Monoclinic Mn2Co8Al3In3 from first principles

This crystal was built from MnCo4Ga3 (R-3m; itself a constructed crystal) by replacing Ga by In, then replacing 50% of the In by Al in an ordered pattern.

How was it computed?
Structure relaxed by r2SCAN in our DFT code. Also run on that structure: the hybrid HSE06 (our DFT code).

Computing times, on virtual CPUs of a shared AMD EPYC server
Method | k-points | One run
r2SCAN (our DFT code) | 7×5×5 | 3.8 min on 2 CPUs
r2SCAN (VASP) | 7×5×5 | not given
r2SCAN (our DFT code, second run) | 7×5×5 | 2.7 min on 2 CPUs
HSE06 (our DFT code) | 7×5×5 | 5 min on 16 CPUs
HISS (our DFT code) | 7×5×5 | 4.9 min on 16 CPUs
One run is the wall time to compute the 16-atom cell from scratch, at fixed geometry with those k-points, plus any analysis of its bands, orbitals and charges, which differs between methods.

r2SCAN tends to overstate a metal's moments. The formation energy's elemental references include antiferromagnetic fcc Mn. HSE06 tends to make a metal's bands too wide and its moments too large, so a GGA is often nearer to measurement. The density of states is a broadened average over interpolated bands, and can be 20% or more from the value at the Fermi level itself. The spins were started parallel, and another order may lie lower.

Where are the atoms?
The crystal is monoclinic (Pm). Its primitive cell in POSCAR format:
Mn2Co8Al3In3
1.0
-2.0745 3.5931 0
6.2507 3.6089 0.0145
-2.0956 -1.2099 -6.8958
Mn Co In Al
2 8 3 3
Direct
0 0.0044 0.0028
0.5 0.4986 0.0047
0 0.8834 0.6243
0.5 0.3732 0.6407
0 0.119 0.3593
0.5 0.6207 0.3579
0.5 0.1369 0.8807
0 0.6159 0.8851
0.5 0.8762 0.13
0 0.374 0.1216
0.5 0.0037 0.4983
0 0.4951 0.4971
0.5 0.7558 0.763
0 0.744 0.2343
0.5 0.2449 0.2328
0 0.2543 0.7675

What does the calculation predict?
Property | Method and value
Formation energy (eV/atom) | r2SCAN gives −0.125
Spin moment per atom (μB) | r2SCAN gives 0.79, HSE06 gives 1.10
Volume per atom (Å³) | r2SCAN gives 12.90
Density of states within 0.4 eV of E_F (states/eV per atom) | r2SCAN gives 0.76, HSE06 gives 0.35

It has no band gap in r2SCAN, and the states at the Fermi level are mainly Co d. It has none in HSE06 or HISS either.

What is known of its stability?
At 0 K, the machine-learned potential SevenNet-0 finds no imaginary vibration in a supercell of 32 atoms. Its r2SCAN energy of mixing from MnCo4In3 and MnCo4Al3 in the R-3m structure is +50 meV/atom.